Relaxed surfaces of LiGe2As3O12 (R-3c)

Miller indices refer to the conventional cell with roughly a = 8.6 Å, c = 21.6 Å. A slab's termination, or an adsorbate's site, needn't be the most stable one. Unless it was free, the lattice is the bulk crystal's, which may come from another functional.

A (01-12) slab (12 As, 8 Ge, 4 Li and 48 O atoms), relaxed in r2SCAN+rVV10 with the first 30 atoms held:
72
Lattice="8.5266 0 0 0 8.6284 0 0 0 26.1889" pbc="T T F"
O 0.902 5.9 11.007
O 5.165 7.042 11.007
O 3.402 5.188 11.238
O 7.665 7.755 11.238
Ge 6.006 0 11.427
Ge 1.743 4.314 11.427
As 2.858 1.237 11.801
As 7.121 3.077 11.801
O 4.494 0.923 11.939
O 0.231 3.392 11.939
O 7.123 1.409 11.991
O 2.86 2.905 11.991
O 1.878 0.536 12.97
O 6.141 3.779 12.97
Li 8.322 0 13.094
Li 4.058 4.314 13.094
O 1.976 4.85 13.219
O 6.239 8.093 13.219
O 7.886 5.237 14.25
O 5.257 5.723 14.198
O 0.994 7.219 14.198
O 3.623 7.706 14.25
As 0.995 5.551 14.388
As 5.259 7.392 14.388
Ge 2.111 0 14.761
Ge 6.374 4.314 14.761
O 0.452 0.874 14.951
O 4.715 3.441 14.951
O 2.951 1.586 15.182
O 7.215 2.728 15.182
O 1.504 4.012 6.957
O 6.253 0.551 7.063
Li 8.022 0.403 7.582
O 1.128 1.405 8.041
O 3.662 0.811 8.121
As 5.333 1.209 8.235
O 5.224 2.923 8.178
As 1.007 3.182 8.234
O 7.792 3.153 8.459
O 4.905 5.315 8.814
O 0.558 7.765 8.832
Ge 2.185 0.124 8.862
Ge 6.359 4.167 8.898
O 7.403 5.756 9.092
O 2.972 7.097 9.211
O 6.007 0.678 9.713
O 1.759 3.598 9.709
As 4.107 6.168 10.042
As 8.365 6.757 10.039
O 1.962 0.743 10.487
O 6.157 3.676 10.572
O 6.223 7.99 15.617
O 1.892 5.057 15.702
As 8.273 1.854 16.147
As 4.015 2.443 16.15
O 6.373 4.993 16.476
O 2.095 7.912 16.479
O 0.881 2.783 16.978
O 4.977 1.442 17.097
Ge 1.669 4.438 17.327
Ge 6.021 8.481 17.29
O 7.475 1.001 17.375
O 3.296 3.45 17.357
O 4.588 7.467 17.73
As 7.047 5.523 17.954
O 7.156 7.237 18.011
As 2.847 7.496 17.955
O 0.192 5.126 18.068
O 2.725 5.72 18.147
Li 4.358 4.717 18.607
O 6.127 4.865 19.126
O 2.35 8.326 19.232

A (10-14) slab (18 As, 12 Ge, 6 Li and 72 O atoms), relaxed in r2SCAN+rVV10 with the first 44 atoms held:
108
Lattice="8.6284 0 0 0 12.1306 0 0 0 26.9505" pbc="T T F"
O 3.651 3.275 11.196
O 4.978 9.34 11.196
O 0.536 0.016 11.293
O 8.093 6.081 11.293
O 3.779 5.833 11.395
O 4.85 11.899 11.395
O 0.663 2.575 11.492
O 7.965 8.64 11.492
Ge 0 4.294 11.556
Ge 0 10.359 11.556
O 2.905 1.011 12.258
As 1.237 1.201 12.253
O 5.723 7.076 12.258
As 7.392 7.267 12.253
O 7.042 3.887 12.404
O 1.586 9.952 12.404
O 5.188 1.773 12.787
O 3.441 7.838 12.787
O 0.923 4.831 13.059
O 7.706 10.896 13.059
As 6.155 2.961 13.475
Li 4.314 5.993 13.475
As 2.474 9.026 13.475
Li 4.314 12.059 13.475
O 0.923 1.09 13.891
O 7.706 7.156 13.891
O 5.188 4.149 14.163
O 3.441 10.214 14.163
O 7.042 2.034 14.547
O 1.586 8.1 14.547
As 1.237 4.72 14.697
O 2.905 4.91 14.692
As 7.392 10.785 14.697
O 5.723 10.976 14.692
Ge 0 1.628 15.394
Ge 0 7.693 15.394
O 0.663 3.347 15.458
O 7.965 9.412 15.458
O 3.779 0.088 15.555
O 4.85 6.153 15.555
O 0.536 5.905 15.658
O 8.093 11.971 15.658
O 3.651 2.647 15.755
O 4.978 8.712 15.755
O 4.576 5.781 6.969
O 4.052 11.847 6.969
O 3.921 2.544 7.054
O 4.707 8.61 7.054
O 1.645 0.941 7.576
O 6.984 7.006 7.576
Ge 4.506 4.128 7.693
Ge 4.123 10.194 7.693
As 3.239 1.084 7.801
As 5.39 7.149 7.801
O 6.149 3.785 8.074
O 2.479 9.85 8.074
O 7.781 1.561 8.471
O 0.847 7.626 8.471
O 3.288 4.579 8.851
O 5.34 10.645 8.851
Li 0.405 0.247 8.965
Li 8.224 6.313 8.965
As 6.975 2.743 9.221
As 1.653 8.808 9.221
O 3.575 1.049 9.468
O 5.054 7.114 9.468
O 7.804 4.044 9.902
O 0.824 10.11 9.902
O 5.882 2.115 10.329
O 2.746 8.18 10.329
As 3.019 4.637 10.52
O 1.393 4.881 10.477
As 5.609 10.702 10.52
O 7.235 10.947 10.477
Ge 4.338 1.564 11.11
Ge 4.29 7.629 11.11
Ge 4.338 4.358 15.84
Ge 4.29 10.423 15.84
As 3.019 1.284 16.43
As 5.609 7.35 16.43
O 1.393 1.04 16.474
O 7.235 7.105 16.474
O 5.882 3.806 16.621
O 2.746 9.872 16.621
O 7.804 1.877 17.049
O 0.824 7.942 17.049
O 3.575 4.873 17.483
O 5.054 10.938 17.483
As 6.975 3.178 17.73
As 1.653 9.244 17.73
Li 0.405 5.674 17.986
Li 8.224 11.739 17.986
O 3.288 1.342 18.099
O 5.34 7.407 18.099
O 7.781 4.361 18.48
O 0.847 10.426 18.48
O 6.149 2.137 18.876
O 2.479 8.202 18.876
As 3.239 4.837 19.149
As 5.39 10.903 19.149
Ge 4.506 1.793 19.257
Ge 4.123 7.858 19.257
O 1.645 4.981 19.375
O 6.984 11.046 19.375
O 3.921 3.377 19.897
O 4.707 9.442 19.897
O 4.576 0.14 19.981
O 4.052 6.205 19.981

A (11-26) slab (24 As, 16 Ge, 8 Li and 96 O atoms), relaxed in r2SCAN+rVV10 with the first 62 atoms held:
144
Lattice="12.1306 0 0 5.9933 13.6265 0 0 0 26.6386" pbc="T T F"
Ge 4.222 7.365 11.093
Ge 10.287 7.365 11.093
As 2.889 0.919 11.196
O 6.009 7.956 11.176
As 10.641 10.639 11.196
O 13.07 4.386 11.335
O 13.077 12.942 11.286
O 14.633 6.755 11.362
O 14.021 10.354 11.448
O 1.701 2.052 11.547
O 12.075 6.939 11.511
O 10.832 9.056 11.723
O 7.012 11.189 11.863
O 16.818 13.202 12.076
O 7.004 1.709 12.217
O 5.761 3.826 12.428
O 4.005 8.713 12.393
O 3.815 0.411 12.491
O 3.203 4.01 12.578
O 4.766 6.379 12.604
As 7.195 0.126 12.743
As 14.947 9.846 12.743
O 10.752 11.45 12.653
O 11.827 2.809 12.763
Ge 7.549 3.4 12.846
Ge 13.614 3.4 12.846
O 10.07 7.053 12.939
O 9.268 2.75 12.993
As 4.576 4.793 13.121
O 7.956 5.172 13.155
Li 5.849 8.098 13.319
Li 11.915 8.098 13.319
O 15.874 11.024 13.484
As 7.123 11.403 13.517
O 14.561 13.446 13.646
O 13.759 9.143 13.699
Ge 10.215 12.796 13.793
Ge 16.28 12.796 13.793
As 10.641 2.443 13.895
As 8.882 6.35 13.895
O 12.003 13.387 13.875
O 13.077 4.747 13.985
O 6.932 9.817 14.034
O 1.89 2.159 14.147
O 8.496 12.186 14.061
O 7.694 7.483 14.246
O 5.937 12.37 14.21
O 10.832 0.861 14.422
O 7.012 2.994 14.562
O 4.687 5.007 14.775
O 12.998 7.14 14.916
O 4.005 0.517 15.092
O 11.755 9.257 15.128
O 9.808 5.842 15.19
O 9.196 9.441 15.277
O 10.76 11.81 15.303
As 2.817 1.651 15.443
O 10.752 3.254 15.353
As 13.188 5.557 15.443
O 5.689 8.24 15.463
Ge 7.477 8.831 15.545
Ge 13.542 8.831 15.545
O 12.019 6.476 7.034
O 9.227 6.569 7.133
O 10.792 8.982 7.076
O 16.01 9.525 7.154
O 6 6.013 7.278
O 3.166 6.231 7.322
As 10.649 7.461 7.631
Ge 13.621 6.653 7.828
Ge 7.659 6.186 7.979
As 4.556 5.525 8.187
O 13.643 8.342 8.213
O 4.477 3.911 8.265
Li 12.092 9.908 8.281
As 15.099 9.37 8.46
O 8.007 4.648 8.691
O 13.956 10.683 8.734
O 7.377 7.704 8.752
O 13.326 5.635 9.209
O 10.85 7.545 9.323
O 7.054 10.07 9.474
O 5.748 12.123 9.697
O 10.865 1.107 9.828
Li 5.021 2.836 9.76
O 10.53 3.89 9.796
O 4.679 6.157 9.763
O 15.82 8.736 9.852
O 15.284 12.439 9.898
O 3.944 1.463 10.075
As 9.042 4.436 10.12
O 11.904 10.973 10.063
As 7.257 8.562 10.206
O 9.292 11.096 10.291
Ge 13.737 11.622 10.278
Ge 7.436 11.683 10.255
As 16.74 13.216 10.385
O 7.871 13.38 10.423
Li 11.676 2.584 10.641
O 9.114 6.051 10.671
As 13.274 5.946 10.877
O 7.868 3.648 11.005
O 8.633 8.448 11.114
O 15.202 7.732 15.543
O 15.957 12.567 15.605
As 10.553 10.244 15.76
O 14.726 10.146 15.96
Li 12.179 13.621 16.005
O 3.854 2.808 16.206
As 7.126 3.006 16.249
O 2.429 5.115 16.345
Ge 4.19 4.52 16.352
Ge 10.179 4.608 16.371
O 11.968 5.145 16.539
As 4.44 7.687 16.458
As 14.811 11.764 16.512
O 1.761 1.118 16.564
O 8.532 3.852 16.731
Li 6.582 13.393 16.732
O 6.973 1.504 16.837
O 8.08 7.522 16.795
O 13.33 12.327 16.842
O 7 10.033 16.869
O 5.926 4.091 16.965
O 4.679 6.141 17.17
O 12.998 8.636 17.332
O 10.494 10.473 17.432
O 9.925 5.549 17.879
O 4.349 8.522 17.92
O 15.925 11.593 17.869
As 8.759 6.768 18.151
Li 6.189 5.448 18.31
O 7.154 12.358 18.252
As 7.13 10.749 18.413
Ge 16.178 10.077 18.669
O 9.944 7.823 18.852
Ge 10.17 9.535 18.867
As 13.224 8.737 19.031
O 7.564 6.299 19.154
O 8.512 10.115 19.317
O 14.58 9.843 19.416
O 5.712 10.237 19.355
O 11.784 9.678 19.604
O 13.389 7.343 19.802

A (01-12) slab (18 As, 12 Ge, 6 Li and 72 O atoms), relaxed in r2SCAN+rVV10 with the first 42 atoms held:
108
Lattice="8.5266 0 0 0 8.6284 0 0 0 32.2534" pbc="T T F"
O 1.878 0.536 12.97
O 6.141 3.779 12.97
Li 8.322 0 13.094
Li 4.058 4.314 13.094
O 1.976 4.85 13.219
O 6.239 8.093 13.219
O 7.886 5.237 14.25
O 5.257 5.723 14.198
O 0.994 7.219 14.198
O 3.623 7.706 14.25
As 0.995 5.551 14.388
As 5.259 7.392 14.388
Ge 2.111 0 14.761
Ge 6.374 4.314 14.761
O 0.452 0.874 14.951
O 4.715 3.441 14.951
O 2.951 1.586 15.182
O 7.215 2.728 15.182
O 1.733 4.978 15.774
O 5.997 7.965 15.774
As 8.271 1.841 16.127
As 4.007 2.474 16.127
O 6.281 4.978 16.479
O 2.018 7.965 16.479
O 5.063 1.586 17.071
O 0.8 2.728 17.071
O 7.563 0.874 17.303
O 3.299 3.441 17.303
Ge 5.904 0 17.492
Ge 1.64 4.314 17.492
As 7.019 5.551 17.865
As 2.756 7.392 17.865
O 0.128 5.237 18.004
O 4.392 7.706 18.004
O 2.758 5.723 18.056
O 7.021 7.219 18.056
O 6.039 4.85 19.034
O 1.775 8.093 19.034
Li 8.219 0 19.159
Li 3.956 4.314 19.159
O 6.137 0.536 19.284
O 1.873 3.779 19.284
O 6.253 0.555 7.347
O 1.846 4.098 7.305
Li 8.032 0.439 7.64
O 3.557 0.996 7.901
O 7.726 3.167 8.01
O 1.073 1.424 8.083
As 5.189 1.34 8.296
O 5.166 3.064 8.258
As 0.934 3.181 8.253
Ge 2.238 0.198 8.837
Ge 6.475 4.195 8.845
O 7.746 5.585 8.796
O 5.234 5.587 8.929
O 3.106 7.188 8.891
O 0.616 7.819 8.858
O 5.332 0.918 9.935
O 1.087 3.369 9.946
As 4.05 6.252 9.935
As 8.349 6.71 9.896
O 2.28 0.696 10.513
O 6.533 3.755 10.546
O 3.255 5.029 10.767
O 7.282 7.617 10.818
O 0.78 5.963 11.073
O 4.671 7.195 11.205
Ge 5.819 0.014 11.439
Ge 1.62 4.307 11.407
O 7.174 1.323 11.848
As 2.929 1.318 11.93
As 7.183 3.014 11.901
O 2.868 2.985 11.965
O 4.52 1.023 12.335
O 0.226 3.402 12.299
O 3.495 1.023 19.918
O 7.789 3.402 19.954
As 5.085 1.318 20.323
O 5.146 2.985 20.289
O 0.841 1.323 20.405
As 0.832 3.014 20.353
Ge 2.196 0.014 20.815
Ge 6.394 4.307 20.847
O 3.344 7.195 21.048
O 7.234 5.963 21.181
O 0.732 7.617 21.436
O 4.759 5.029 21.486
O 5.735 0.696 21.74
O 1.482 3.755 21.708
O 2.683 0.918 22.318
O 6.928 3.369 22.307
As 3.964 6.252 22.318
As 8.192 6.71 22.357
O 2.781 5.587 23.324
Ge 5.776 0.198 23.416
Ge 1.539 4.195 23.409
O 4.909 7.188 23.362
O 7.399 7.819 23.395
O 0.268 5.585 23.457
As 2.825 1.34 23.957
O 2.848 3.064 23.995
As 7.08 3.181 24
O 6.942 1.424 24.17
O 0.288 3.167 24.244
O 4.458 0.996 24.353
Li 8.509 0.439 24.614
O 1.761 0.555 24.906
O 6.168 4.098 24.948

A (10-14) slab (30 As, 20 Ge, 10 Li and 120 O atoms), relaxed in r2SCAN+rVV10 with the first 68 atoms held:
180
Lattice="8.6284 0 0 0 12.1306 0 0 0 35.4759" pbc="T T F"
O 0.923 1.09 13.891
O 7.706 7.156 13.891
O 5.188 4.149 14.163
O 3.441 10.214 14.163
O 7.042 2.034 14.547
O 1.586 8.1 14.547
As 1.237 4.72 14.697
O 2.905 4.91 14.692
As 7.392 10.785 14.697
O 5.723 10.976 14.692
Ge 0 1.628 15.394
Ge 0 7.693 15.394
O 0.663 3.347 15.458
O 7.965 9.412 15.458
O 3.779 0.088 15.555
O 4.85 6.153 15.555
O 0.536 5.905 15.658
O 8.093 11.971 15.658
O 3.651 2.647 15.755
Ge 4.314 4.366 15.819
O 4.978 8.712 15.755
Ge 4.314 10.431 15.819
O 1.409 1.083 16.521
As 3.077 1.273 16.516
O 7.219 7.148 16.521
As 5.551 7.339 16.516
O 5.9 3.959 16.666
O 2.728 10.024 16.666
O 7.755 1.845 17.05
O 0.874 7.91 17.05
O 3.392 4.903 17.322
O 5.237 10.968 17.322
Li 0 0 17.738
As 6.788 3.033 17.738
Li 0 6.065 17.738
As 1.841 9.098 17.738
O 3.392 1.162 18.154
O 5.237 7.228 18.154
O 7.755 4.221 18.426
O 0.874 10.286 18.426
O 5.9 2.106 18.809
O 2.728 8.172 18.809
As 3.077 4.792 18.96
O 1.409 4.982 18.955
As 5.551 10.857 18.96
O 7.219 11.048 18.955
Ge 4.314 1.7 19.657
O 3.651 3.419 19.721
Ge 4.314 7.765 19.657
O 4.978 9.484 19.721
O 0.536 0.16 19.818
O 8.093 6.225 19.818
O 3.779 5.977 19.92
O 4.85 12.043 19.92
O 0.663 2.719 20.017
O 7.965 8.784 20.017
Ge 0 4.438 20.081
Ge 0 10.503 20.081
O 2.905 1.155 20.784
As 1.237 1.345 20.779
O 5.723 7.22 20.784
As 7.392 7.411 20.779
O 7.042 4.031 20.929
O 1.586 10.096 20.929
O 5.188 1.917 21.313
O 3.441 7.982 21.313
O 0.923 4.975 21.585
O 7.706 11.04 21.585
O 3.991 2.523 7.124
O 4.638 8.588 7.124
O 4.488 5.825 7.288
O 4.14 11.89 7.288
O 1.624 0.953 7.537
O 7.005 7.018 7.537
Ge 4.552 4.101 7.833
Ge 4.076 10.166 7.833
As 3.193 1.147 7.894
O 6.263 3.798 7.938
As 5.435 7.213 7.894
O 2.366 9.863 7.938
O 7.565 1.407 8.75
O 1.064 7.472 8.75
Li 0.439 0.326 9.02
O 3.276 4.227 9.008
Li 8.19 6.391 9.02
O 5.353 10.292 9.008
As 6.903 2.798 9.234
As 1.725 8.863 9.234
O 3.273 1.263 9.595
O 5.356 7.328 9.595
O 7.859 4.029 9.871
O 0.77 10.094 9.871
O 5.476 2.625 10.14
O 3.152 8.691 10.14
As 3.009 4.631 10.635
O 1.398 4.994 10.558
As 5.62 10.696 10.635
O 7.23 11.059 10.558
Ge 4.248 1.685 11.128
Ge 4.38 7.75 11.128
O 3.868 5.927 11.211
O 4.761 11.992 11.211
O 0.657 0.032 11.254
O 7.971 6.097 11.254
O 0.669 2.606 11.526
Ge 8.606 4.345 11.543
O 7.959 8.672 11.526
Ge 0.023 10.41 11.543
O 3.461 3.337 11.587
O 5.168 9.403 11.587
O 2.932 1.016 12.292
As 1.259 1.229 12.263
O 5.697 7.081 12.292
As 7.369 7.294 12.263
O 7.039 3.906 12.397
O 1.589 9.971 12.397
O 5.295 1.747 12.699
O 3.334 7.813 12.699
O 0.871 4.889 13.079
O 7.758 10.954 13.079
As 6.168 2.969 13.468
Li 4.359 6.056 13.494
As 2.46 9.034 13.468
Li 4.27 12.121 13.494
Li 4.359 0.01 21.982
As 6.168 3.096 22.008
Li 4.27 6.075 21.982
As 2.46 9.161 22.008
O 0.871 1.176 22.397
O 7.758 7.242 22.397
O 5.295 4.318 22.777
O 3.334 10.383 22.777
O 7.039 2.16 23.079
O 1.589 8.225 23.079
As 1.259 4.836 23.213
O 2.932 5.049 23.184
As 7.369 10.902 23.213
O 5.697 11.115 23.184
Ge 8.606 1.721 23.932
O 3.461 2.728 23.889
O 0.669 3.459 23.949
Ge 0.023 7.786 23.932
O 5.168 8.793 23.889
O 7.959 9.524 23.949
O 0.657 6.033 24.222
O 7.971 12.099 24.222
O 3.868 0.139 24.265
Ge 4.248 4.381 24.348
O 4.761 6.204 24.265
Ge 4.38 10.446 24.348
As 3.009 1.435 24.841
As 5.62 7.5 24.841
O 1.398 1.072 24.918
O 7.23 7.137 24.918
O 5.476 3.44 25.336
O 3.152 9.505 25.336
O 7.859 2.036 25.605
O 0.77 8.101 25.605
O 3.273 4.802 25.881
O 5.356 10.868 25.881
As 6.903 3.268 26.242
As 1.725 9.333 26.242
O 3.276 1.838 26.468
Li 0.439 5.739 26.456
O 5.353 7.904 26.468
Li 8.19 11.805 26.456
O 7.565 4.659 26.726
O 1.064 10.724 26.726
O 6.263 2.267 27.538
O 2.366 8.332 27.538
Ge 4.552 1.964 27.643
As 3.193 4.918 27.582
Ge 4.076 8.03 27.643
As 5.435 10.983 27.582
O 1.624 5.112 27.939
O 7.005 11.178 27.939
O 4.488 0.241 28.188
O 4.14 6.306 28.188
O 3.991 3.542 28.352
O 4.638 9.608 28.352
